Relaxed structures: I4/mcm Ta5Si3(110) on Fm-3m InTe(110)

3 cells of Ta5Si3(110) on 4 of InTe(110), with [1-11] along [1-1-2]; the film is strained by +1.9% and −0.4% in the plane and −0.2% along its normal. The learned potential PET-MAD placed the film on the substrate, for up to three pairs of terminations. DFT then relaxed up to 6 Å on each side of the interface, with the rest of the substrate held and the rest of the film rigid, and the same atoms of each slab alone.

The interface (24 In, 36 Si, 60 Ta and 24 Te atoms), relaxed in r2SCAN+rVV10:
144
Lattice="4.3823 6.1975 0 -13.1468 6.1975 0 0 0 40.32" pbc="T T F"
Te -10.952 6.185 7.304
Te -6.57 6.185 7.304
Te -2.188 6.185 7.304
Te 2.195 6.185 7.304
In -2.192 3.086 7.546
In -10.957 9.283 7.546
In -6.575 9.283 7.546
In -2.192 9.283 7.546
In -8.757 6.189 9.342
In -4.374 6.189 9.342
In 0.008 6.189 9.342
In -8.757 12.386 9.342
Te -4.383 3.087 9.688
Te -0.001 3.087 9.688
Te -8.766 9.285 9.688
Te -4.383 9.285 9.688
Te -10.958 6.195 11.739
Te -6.576 6.195 11.739
Te -2.194 6.195 11.739
Te 2.189 6.195 11.739
In -2.192 3.096 11.824
In 2.191 3.096 11.824
In -6.574 9.294 11.824
In -2.192 9.294 11.824
Te -4.368 3.07 13.914
Te 0.006 3.15 13.937
In -8.775 6.221 13.894
In -4.392 6.218 13.871
In 4.308 6.203 13.889
In -0.04 6.212 13.955
Te -8.571 9.315 14.146
Te -4.438 9.272 14.112
In 2.226 3.203 15.856
In -2.235 3.086 16.035
Te -6.539 6.016 16.02
In -2.156 9.216 15.981
Te -2.282 6.141 16.115
Te -10.851 6.318 16.14
Te 2.018 6.247 16.187
In -6.417 9.355 16.61
Te 0.282 3.135 17.988
In -0.27 5.95 18.329
In -9.753 6.813 18.67
In -6.295 6.927 18.738
Te -9.28 10.296 18.703
Te -3.451 2.867 18.949
Te -2.942 9.389 18.937
In 0.435 0.685 19.372
Ta 1.824 3.351 20.485
Ta -5.316 4.466 20.545
Ta 1.97 6.617 20.53
Ta -1.007 7.622 20.526
Ta -8.256 5.4 20.59
Ta -8.201 8.521 20.553
Si -3.163 6.049 21.219
Si -6.048 10.052 21.247
Si -0.483 2.211 21.375
Ta -10.692 6.768 21.542
Ta -0.529 4.909 21.58
Ta -5.823 7.174 21.599
Ta -8.753 11.232 21.587
Ta -2.935 3.202 21.666
Ta -3.423 8.85 21.669
Si 1.936 4.97 22.526
Si -9.771 9.039 22.545
Si -5.364 2.913 22.611
Si -6.809 4.937 22.609
Si -8.277 6.998 22.602
Si 0.502 7.084 22.57
Ta -1.428 1.011 23.521
Ta 0.959 2.7 23.53
Ta -9.292 4.752 23.533
Ta -4.363 5.186 23.529
Ta -1.94 6.822 23.535
Ta -7.307 9.285 23.518
Si -11.946 6.005 23.715
Si -1.652 3.937 23.76
Si -4.664 8.067 23.77
Ta -3.765 2.475 24.626
Ta -6.951 3.32 24.639
Ta 0.389 5.404 24.607
Ta -6.698 6.589 24.637
Ta -9.869 7.457 24.621
Ta -9.626 10.71 24.596
Ta 0.483 0.836 26.054
Ta -0.976 2.896 26.055
Si 1.678 3.233 26.054
Si -5.091 4.627 26.055
Ta -2.438 4.967 26.054
Si -8.547 5.298 26.054
Si 2.213 6.692 26.055
Ta -3.897 7.028 26.055
Si -1.243 7.364 26.054
Si -8.012 8.758 26.055
Ta -5.359 9.099 26.054
Ta -6.819 11.159 26.055
Ta -3.779 2.469 27.489
Ta -6.941 3.327 27.489
Ta 0.363 5.393 27.489
Ta -6.7 6.6 27.489
Ta -9.862 7.458 27.489
Ta -9.622 10.732 27.489
Si -1.708 3.931 28.375
Si -11.934 5.997 28.375
Si -4.63 8.063 28.375
Ta -1.456 1.011 28.543
Ta 0.965 2.721 28.544
Ta -9.261 4.787 28.544
Ta -4.377 5.143 28.543
Ta -1.957 6.853 28.544
Ta -7.299 9.274 28.543
Si -5.359 2.9 29.595
Si -6.82 4.965 29.595
Si 1.945 4.965 29.595
Si -8.28 7.031 29.595
Si 0.484 7.031 29.595
Si -9.741 9.097 29.595
Ta -2.897 3.089 30.49
Ta -0.516 4.773 30.487
Ta -10.742 6.839 30.487
Ta -5.819 7.22 30.49
Ta -3.438 8.905 30.487
Ta -8.74 11.352 30.49
Si -0.244 1.863 30.686
Si -3.166 5.995 30.686
Si -6.087 10.127 30.686
Ta 1.818 3.323 31.721
Ta -5.227 4.54 31.722
Ta -8.408 5.389 31.721
Ta 2.076 6.606 31.722
Ta -1.104 7.454 31.721
Ta -8.149 8.671 31.722
Ta 0.485 0.83 32.908
Ta -0.981 2.905 32.894
Ta -2.436 4.962 32.908
Ta -3.903 7.037 32.894
Ta -5.358 9.094 32.908
Ta -6.824 11.168 32.894
Si -3.592 2.599 33.026
Si 0.177 5.267 33.027
Si -6.513 6.731 33.026
Si -10.049 7.333 33.027
Si -2.745 9.399 33.027
Si -9.435 10.863 33.026

The strained slab of I4/mcm Ta5Si3(110) alone (36 Si and 60 Ta atoms), relaxed in r2SCAN+rVV10:
96
Lattice="4.3823 6.1975 0 -13.1468 6.1975 0 0 0 25.6" pbc="T T F"
Ta 1.996 3.455 6.586
Ta -5.414 4.41 6.586
Ta -8.229 5.521 6.586
Ta 1.889 6.476 6.586
Ta -0.926 7.587 6.586
Ta -8.336 8.542 6.586
Si -0.249 1.867 7.149
Si -3.17 5.999 7.148
Si -6.091 10.13 7.148
Ta -2.959 3.057 7.569
Ta -0.461 4.808 7.569
Ta -10.686 6.873 7.569
Ta -5.88 7.189 7.569
Ta -3.382 8.94 7.569
Ta -8.802 11.32 7.569
Si -5.361 2.9 8.621
Si -6.822 4.965 8.617
Si 1.942 4.965 8.621
Si -8.283 7.031 8.62
Si 0.482 7.031 8.617
Si -9.743 9.097 8.617
Ta -1.442 1.036 9.481
Ta 0.944 2.696 9.48
Ta -9.281 4.763 9.48
Ta -4.363 5.168 9.481
Ta -1.977 6.828 9.48
Ta -7.285 9.3 9.481
Si -1.709 3.932 9.706
Si -11.935 5.998 9.706
Si -4.631 8.064 9.706
Ta -3.776 2.471 10.625
Ta -6.946 3.328 10.625
Ta 0.358 5.394 10.625
Ta -6.698 6.602 10.625
Ta -9.867 7.46 10.625
Ta -9.619 10.734 10.625
Ta 0.481 0.838 12.037
Ta -0.978 2.898 12.037
Si 1.676 3.234 12.037
Si -5.093 4.628 12.037
Ta -2.44 4.969 12.037
Si -8.55 5.3 12.037
Si 2.211 6.694 12.037
Ta -3.9 7.03 12.037
Si -1.246 7.366 12.037
Si -8.015 8.76 12.037
Ta -5.362 9.101 12.037
Ta -6.821 11.161 12.037
Ta -3.781 2.471 13.471
Ta -6.943 3.329 13.472
Ta 0.361 5.394 13.472
Ta -6.703 6.602 13.471
Ta -9.864 7.46 13.472
Ta -9.624 10.734 13.471
Si -1.711 3.933 14.357
Si -11.936 5.999 14.357
Si -4.632 8.065 14.357
Ta -1.458 1.013 14.526
Ta 0.962 2.723 14.527
Ta -9.263 4.789 14.527
Ta -4.38 5.145 14.526
Ta -1.959 6.855 14.527
Ta -7.301 9.276 14.526
Si -5.361 2.902 15.578
Si -6.822 4.967 15.577
Si 1.943 4.967 15.578
Si -8.283 7.033 15.578
Si 0.482 7.033 15.577
Si -9.744 9.098 15.577
Ta -2.9 3.091 16.473
Ta -0.519 4.775 16.47
Ta -10.744 6.841 16.47
Ta -5.821 7.222 16.473
Ta -3.44 8.907 16.47
Ta -8.743 11.354 16.473
Si -0.247 1.865 16.669
Si -3.168 5.997 16.669
Si -6.09 10.128 16.669
Ta 1.815 3.325 17.704
Ta -5.23 4.542 17.705
Ta -8.41 5.391 17.704
Ta 2.074 6.608 17.705
Ta -1.106 7.456 17.704
Ta -8.151 8.673 17.705
Ta 0.483 0.832 18.891
Ta -0.984 2.907 18.876
Ta -2.439 4.964 18.891
Ta -3.905 7.039 18.876
Ta -5.36 9.096 18.891
Ta -6.827 11.17 18.876
Si -3.594 2.601 19.009
Si 0.174 5.269 19.009
Si -6.516 6.733 19.009
Si -10.051 7.335 19.009
Si -2.747 9.4 19.009
Si -9.437 10.865 19.009

The interface (24 In, 36 Si, 60 Ta and 24 Te atoms), relaxed in r2SCAN+rVV10:
144
Lattice="4.3823 6.1975 0 -13.1468 6.1975 0 0 0 40.32" pbc="T T F"
Te -10.952 6.185 7.063
Te -6.57 6.185 7.063
Te -2.188 6.185 7.063
Te 2.195 6.185 7.063
In -2.192 3.086 7.305
In -10.957 9.283 7.305
In -6.575 9.283 7.305
In -2.192 9.283 7.305
In -8.757 6.189 9.101
In -4.374 6.189 9.101
In 0.008 6.189 9.101
In -8.757 12.386 9.101
Te -4.383 3.087 9.447
Te -0.001 3.087 9.447
Te -8.766 9.285 9.447
Te -4.383 9.285 9.447
Te -10.958 6.195 11.498
Te -6.576 6.195 11.498
Te -2.194 6.195 11.498
Te 2.189 6.195 11.498
In -2.192 3.096 11.582
In 2.191 3.096 11.582
In -6.574 9.294 11.582
In -2.192 9.294 11.582
In -13.055 6.177 13.642
In -8.735 6.194 13.589
In 0.017 6.181 13.623
In -4.328 6.215 13.668
Te -8.803 9.305 13.711
Te -4.451 3.101 13.775
Te 0.034 3.081 13.798
Te -4.502 9.25 13.844
In -2.198 3.107 15.681
Te -10.888 6.22 15.771
In -2.29 9.176 15.849
Te -2.244 6.072 15.975
In -10.858 9.337 16.021
Te -6.756 6.039 16.064
Te 2.176 6.309 16.095
In -6.797 9.291 16.119
In -12.742 6.466 17.936
Te -0.436 3.176 18.044
In -4.31 5.876 17.988
Te -4.283 9.056 18.129
Te -4.659 2.828 18.875
In -7.399 6.41 18.911
In 1.619 6.401 18.927
Te -9.139 9.059 18.992
Ta -2.167 2.94 20.378
Ta -10.083 6.691 20.42
Ta -4.977 7.255 20.401
Ta -2.679 8.884 20.397
Ta -8.061 11.311 20.418
Ta 0.094 4.517 20.463
Si -2.414 5.885 20.48
Si -5.505 10.146 20.488
Si 0.511 1.721 20.6
Ta -4.59 4.467 21.277
Ta -0.331 7.334 21.28
Ta -7.427 8.519 21.341
Ta -10.661 9.509 21.375
Ta -7.711 5.284 21.488
Ta 2.805 6.494 21.504
Si -2.963 2.469 22.795
Si -6.313 3.128 22.806
Ta -1.759 4.849 22.841
Si 0.902 5.186 22.839
Si -5.837 6.649 22.8
Ta -3.167 6.954 22.813
Si -9.299 7.283 22.806
Ta -4.606 9.033 22.796
Si -8.757 10.709 22.826
Ta -0.295 2.791 22.874
Ta -11.949 6.923 22.914
Ta -6.115 11.077 22.891
Ta -4.535 4.455 24.222
Ta -0.377 7.356 24.229
Ta -7.446 8.57 24.228
Ta -10.617 9.424 24.248
Ta -7.684 5.312 24.254
Ta 2.776 6.498 24.275
Si -2.465 5.913 25.146
Si 0.447 1.789 25.182
Si -5.352 9.999 25.153
Ta -2.22 3.003 25.309
Ta 0.202 4.687 25.329
Ta -10.008 6.751 25.323
Ta -5.115 7.124 25.309
Ta -2.698 8.805 25.307
Ta -8.048 11.244 25.333
Si -4.648 2.804 26.321
Si -6.108 4.871 26.323
Si 2.656 4.87 26.321
Si -7.569 6.936 26.321
Si 1.196 6.937 26.323
Si -9.03 9.003 26.323
Ta -0.735 0.921 27.329
Ta 1.664 2.619 27.328
Ta -8.562 4.685 27.328
Ta -3.656 5.053 27.329
Ta -1.258 6.75 27.328
Ta -6.578 9.184 27.329
Si -0.994 3.834 27.506
Si -11.22 5.899 27.506
Si -3.916 7.965 27.506
Ta -3.067 2.373 28.386
Ta -6.229 3.233 28.385
Ta 1.075 5.299 28.385
Ta -5.988 6.505 28.386
Ta -9.151 7.364 28.385
Ta -8.91 10.636 28.386
Ta -0.265 2.802 29.825
Si -4.384 4.536 29.819
Ta -1.725 4.866 29.826
Si -7.832 5.198 29.818
Si 2.92 6.602 29.819
Ta -11.95 6.932 29.826
Ta -3.186 6.934 29.825
Si -0.528 7.264 29.818
Si -7.305 8.668 29.819
Ta -4.646 8.998 29.826
Si -10.754 9.329 29.818
Ta -6.108 11.065 29.825
Ta -3.048 2.382 31.216
Ta -6.245 3.219 31.216
Ta 1.059 5.284 31.216
Ta -5.97 6.513 31.216
Ta -9.166 7.35 31.216
Ta -8.891 10.645 31.216
Si -0.995 3.834 32.243
Si -11.22 5.9 32.243
Si -3.916 7.966 32.243
Ta -0.729 0.92 32.27
Ta 1.665 2.614 32.269
Ta -8.561 4.68 32.269
Ta -3.651 5.052 32.27
Ta -1.257 6.746 32.269
Ta -6.572 9.184 32.27
Si -4.647 2.802 33.283
Si -6.106 4.868 33.283
Si 2.656 4.868 33.283
Si -7.569 6.934 33.283
Si 1.198 6.934 33.283
Si -9.027 9 33.283

The strained slab of I4/mcm Ta5Si3(110) alone (36 Si and 60 Ta atoms), relaxed in r2SCAN+rVV10:
96
Lattice="4.3823 6.1975 0 -13.1468 6.1975 0 0 0 25.92" pbc="T T F"
Si 0.452 1.774 6.532
Si -2.469 5.906 6.532
Si -5.391 10.037 6.532
Ta -2.164 3.016 6.582
Ta 0.148 4.665 6.581
Ta -10.077 6.731 6.581
Ta -5.086 7.147 6.582
Ta -2.773 8.796 6.581
Ta -8.007 11.279 6.582
Ta -4.535 4.405 7.527
Ta -7.708 5.34 7.527
Ta 2.768 6.471 7.527
Ta -0.404 7.406 7.527
Ta -7.457 8.536 7.527
Ta -10.629 9.472 7.527
Si -2.923 2.477 8.944
Ta -0.272 2.811 8.946
Si -6.398 3.136 8.943
Ta -1.746 4.868 8.946
Si 0.905 5.202 8.943
Si -5.845 6.608 8.944
Ta -11.971 6.934 8.946
Ta -3.193 6.942 8.946
Si -9.32 7.268 8.943
Ta -4.668 8.999 8.946
Si -8.767 10.74 8.944
Ta -6.115 11.074 8.946
Ta -4.534 4.44 10.356
Ta -7.709 5.305 10.356
Ta 2.77 6.506 10.356
Ta -0.405 7.371 10.356
Ta -7.456 8.571 10.356
Ta -10.631 9.437 10.356
Si 0.451 1.774 11.263
Si -2.47 5.905 11.263
Si -5.392 10.037 11.263
Ta -2.216 2.995 11.437
Ta 0.199 4.685 11.437
Ta -10.026 6.751 11.437
Ta -5.137 7.127 11.437
Ta -2.722 8.816 11.437
Ta -8.059 11.258 11.437
Si -4.66 2.808 12.434
Si -6.121 4.874 12.435
Si 2.644 4.873 12.434
Si -7.582 6.939 12.434
Si 1.183 6.94 12.435
Si -9.042 9.006 12.435
Ta -0.747 0.924 13.442
Ta 1.651 2.622 13.44
Ta -8.574 4.688 13.44
Ta -3.669 5.056 13.442
Ta -1.27 6.753 13.44
Ta -6.59 9.187 13.442
Si -1.007 3.837 13.618
Si -11.232 5.902 13.618
Si -3.928 7.968 13.618
Ta -3.079 2.376 14.498
Ta -6.242 3.236 14.497
Ta 1.062 5.302 14.497
Ta -6.001 6.508 14.498
Ta -9.163 7.367 14.497
Ta -8.922 10.639 14.498
Ta -0.277 2.805 15.937
Si -4.396 4.539 15.931
Ta -1.737 4.869 15.938
Si -7.845 5.201 15.931
Si 2.908 6.605 15.931
Ta -11.963 6.935 15.938
Ta -3.199 6.937 15.937
Si -0.541 7.267 15.931
Si -7.318 8.671 15.931
Ta -4.659 9.001 15.938
Si -10.766 9.332 15.931
Ta -6.12 11.068 15.937
Ta -3.061 2.385 17.328
Ta -6.258 3.221 17.328
Ta 1.046 5.287 17.328
Ta -5.982 6.516 17.328
Ta -9.179 7.353 17.328
Ta -8.904 10.648 17.328
Ta -0.742 0.923 18.382
Ta 1.652 2.617 18.381
Si -1.007 3.837 18.355
Ta -8.573 4.683 18.381
Ta -3.663 5.055 18.382
Si -11.232 5.903 18.355
Ta -1.269 6.749 18.381
Si -3.929 7.969 18.355
Ta -6.585 9.187 18.382
Si -4.66 2.805 19.395
Si -6.118 4.871 19.395
Si 2.644 4.871 19.395
Si -7.582 6.937 19.395
Si 1.185 6.937 19.395
Si -9.04 9.003 19.395

The interface (24 In, 36 Si, 60 Ta and 24 Te atoms), relaxed in r2SCAN+rVV10:
144
Lattice="4.3823 6.1975 0 -13.1468 6.1975 0 0 0 40.32" pbc="T T F"
Te -10.952 6.185 7.194
Te -6.57 6.185 7.194
Te -2.188 6.185 7.194
Te 2.195 6.185 7.194
In -2.192 3.086 7.436
In -10.957 9.283 7.436
In -6.575 9.283 7.436
In -2.192 9.283 7.436
In -8.757 6.189 9.232
In -4.374 6.189 9.232
In 0.008 6.189 9.232
In -8.757 12.386 9.232
Te -4.383 3.087 9.578
Te -0.001 3.087 9.578
Te -8.766 9.285 9.578
Te -4.383 9.285 9.578
Te -10.958 6.195 11.629
Te -6.576 6.195 11.629
Te -2.194 6.195 11.629
Te 2.189 6.195 11.629
In -2.192 3.096 11.714
In 2.191 3.096 11.714
In -6.574 9.294 11.714
In -2.192 9.294 11.714
In -0.016 0.017 13.741
In 0.019 6.168 13.732
Te -4.41 3.117 13.822
In -8.757 6.158 13.751
In -4.32 6.237 13.81
Te -8.745 9.259 13.827
Te 0.04 3.1 13.943
Te -4.407 9.277 13.93
In -2.303 3.13 15.92
Te -2.146 6.184 16.042
Te 2.117 6.219 16.045
In -6.37 3.04 16.06
Te -11.015 6.119 16.131
Te -6.565 6.142 16.115
In -6.772 9.239 16.08
In -10.746 9.285 16.114
Te -0.035 3.177 17.762
Te -4.355 9.244 17.758
In -8.824 6.117 18.137
In -4.229 6.231 18.124
In -0.07 0.205 18.189
Te -4.629 3.229 18.754
In 1.009 6.626 18.785
Te -8.408 9.065 18.836
Si -1.33 5.171 20.233
Si 0.086 3.043 20.282
Si -10.166 5.093 20.294
Si -11.586 7.125 20.258
Si -2.789 7.174 20.277
Si -4.277 9.232 20.301
Ta -3.818 4.888 21.131
Ta -0.926 0.75 21.241
Ta -6.209 3.213 21.237
Ta -9.123 7.36 21.157
Ta -6.733 9.047 21.237
Ta 1.069 5.294 21.329
Si -6.476 6.133 21.33
Si -9.496 10.384 21.389
Si -3.512 1.941 21.453
Ta 1.697 2.587 22.277
Ta -1.517 3.485 22.271
Ta -8.522 4.687 22.296
Ta -1.245 6.751 22.333
Ta -4.433 7.579 22.29
Ta -7.361 11.719 22.323
Si -0.185 1.306 23.697
Ta -4.3 3.04 23.725
Si 0.346 4.752 23.736
Ta -5.758 5.1 23.713
Si -3.105 5.422 23.677
Si -9.866 6.84 23.68
Ta -7.211 7.173 23.716
Si -2.584 8.906 23.708
Ta -8.674 9.232 23.681
Si -6.001 9.563 23.708
Ta 3.01 5.109 23.775
Ta 1.544 7.151 23.77
Ta 1.673 2.588 25.142
Ta -1.503 3.47 25.145
Ta -8.557 4.677 25.144
Ta -4.411 7.589 25.145
Ta -11.723 5.533 25.152
Ta -1.251 6.734 25.157
Si -3.563 1.998 26.033
Si -6.484 6.13 26.033
Si -9.406 10.261 26.033
Ta -0.902 0.782 26.21
Ta -6.221 3.215 26.21
Ta -3.824 4.913 26.21
Ta 1.082 5.28 26.21
Ta -9.143 7.346 26.21
Ta -6.746 9.045 26.21
Si 0.09 3.033 27.217
Si -10.135 5.099 27.217
Si -1.37 5.098 27.216
Si -11.596 7.164 27.216
Si -2.831 7.164 27.217
Si -4.292 9.229 27.216
Ta -2.363 2.846 28.222
Ta -7.683 5.28 28.224
Ta -5.284 6.978 28.222
Ta -0.379 7.346 28.224
Ta -10.604 9.412 28.224
Ta -8.206 11.11 28.222
Si -5.024 4.065 28.401
Si 2.28 6.131 28.401
Si -7.945 8.197 28.401
Ta -0.031 1.395 29.301
Ta 0.21 4.667 29.301
Ta -2.952 5.527 29.301
Ta -10.015 6.733 29.301
Ta -2.711 8.799 29.301
Ta -5.874 9.658 29.301
Si 1.821 2.707 30.704
Ta -4.293 3.029 30.728
Si -1.645 3.356 30.702
Si -8.404 4.773 30.704
Ta -5.755 5.095 30.726
Ta 3.011 5.095 30.728
Si -1.1 6.838 30.704
Ta -7.214 7.16 30.728
Ta 1.549 7.161 30.726
Si -4.566 7.487 30.702
Ta -8.676 9.227 30.726
Si -7.488 11.619 30.702
Ta -0.028 1.398 32.124
Ta 0.206 4.661 32.125
Ta -2.95 5.529 32.124
Ta -10.019 6.726 32.125
Ta -2.715 8.792 32.125
Ta -5.871 9.661 32.124
Ta -2.415 2.812 33.065
Si -5.026 4.064 33.132
Ta -7.628 5.325 33.065
Si 2.278 6.13 33.132
Ta -5.337 6.944 33.065
Ta -0.324 7.39 33.065
Si -7.947 8.196 33.132
Ta -10.55 9.456 33.065
Ta -8.258 11.075 33.065

The strained slab of I4/mcm Ta5Si3(110) alone (36 Si and 60 Ta atoms), relaxed in r2SCAN+rVV10:
96
Lattice="4.3823 6.1975 0 -13.1468 6.1975 0 0 0 25.92" pbc="T T F"
Si 0.096 3.028 6.509
Si -10.13 5.094 6.509
Si -1.365 5.094 6.494
Si -11.59 7.16 6.494
Si -2.826 7.16 6.509
Si -4.287 9.226 6.494
Ta -0.88 0.78 7.548
Ta -6.233 3.21 7.548
Ta -3.801 4.912 7.548
Ta 1.071 5.276 7.548
Ta -9.154 7.342 7.548
Ta -6.723 9.044 7.548
Si -3.556 1.995 7.579
Si -6.478 6.127 7.579
Si -9.399 10.259 7.579
Ta 1.705 2.605 8.553
Ta -1.514 3.451 8.553
Ta -8.52 4.671 8.553
Ta -1.216 6.737 8.553
Ta -4.435 7.583 8.553
Ta -7.357 11.714 8.553
Si -0.155 1.306 9.972
Ta -4.288 3.036 9.99
Si 0.346 4.751 9.973
Ta -5.746 5.086 9.991
Ta 3.016 5.102 9.99
Si -3.076 5.437 9.972
Si -9.879 6.817 9.973
Ta -7.209 7.168 9.99
Ta 1.557 7.152 9.991
Si -2.575 8.883 9.973
Ta -8.668 9.218 9.991
Si -5.998 9.569 9.972
Ta 1.68 2.595 11.425
Ta -1.489 3.461 11.426
Ta -8.546 4.661 11.425
Ta -11.714 5.527 11.426
Ta -1.242 6.727 11.425
Ta -4.41 7.593 11.426
Si -3.557 1.995 12.299
Si -6.479 6.127 12.299
Si -9.4 10.258 12.299
Ta -0.897 0.779 12.476
Ta -6.215 3.212 12.476
Ta -3.818 4.911 12.476
Ta 1.088 5.278 12.476
Ta -9.137 7.343 12.476
Ta -6.74 9.042 12.476
Si 0.096 3.03 13.483
Si -10.129 5.096 13.483
Si -1.364 5.095 13.482
Si -11.59 7.161 13.482
Si -2.825 7.162 13.483
Si -4.286 9.227 13.482
Ta -2.357 2.844 14.488
Ta -7.677 5.278 14.49
Ta -5.278 6.975 14.488
Ta -0.373 7.343 14.49
Ta -10.598 9.409 14.49
Ta -8.2 11.107 14.488
Si -5.018 4.062 14.667
Si 2.286 6.128 14.667
Si -7.939 8.194 14.667
Ta -0.025 1.392 15.567
Ta 0.216 4.664 15.567
Ta -2.946 5.524 15.567
Ta -10.009 6.73 15.567
Ta -2.705 8.796 15.567
Ta -5.868 9.656 15.567
Si 1.827 2.704 16.97
Ta -4.287 3.026 16.994
Si -1.639 3.353 16.969
Si -8.398 4.77 16.97
Ta -5.749 5.092 16.992
Ta 3.017 5.092 16.994
Si -1.094 6.836 16.97
Ta -7.208 7.158 16.994
Ta 1.555 7.158 16.992
Si -4.561 7.485 16.969
Ta -8.67 9.224 16.992
Si -7.482 11.616 16.969
Ta -0.023 1.395 18.39
Ta 0.212 4.658 18.392
Ta -2.944 5.527 18.39
Ta -10.013 6.724 18.392
Ta -2.709 8.79 18.392
Ta -5.866 9.658 18.39
Ta -2.409 2.809 19.331
Ta -7.623 5.322 19.331
Ta -5.331 6.941 19.331
Ta -0.319 7.388 19.331
Ta -10.544 9.454 19.331
Ta -8.252 11.073 19.331
Si -5.02 4.061 19.398
Si 2.284 6.127 19.398
Si -7.941 8.193 19.398
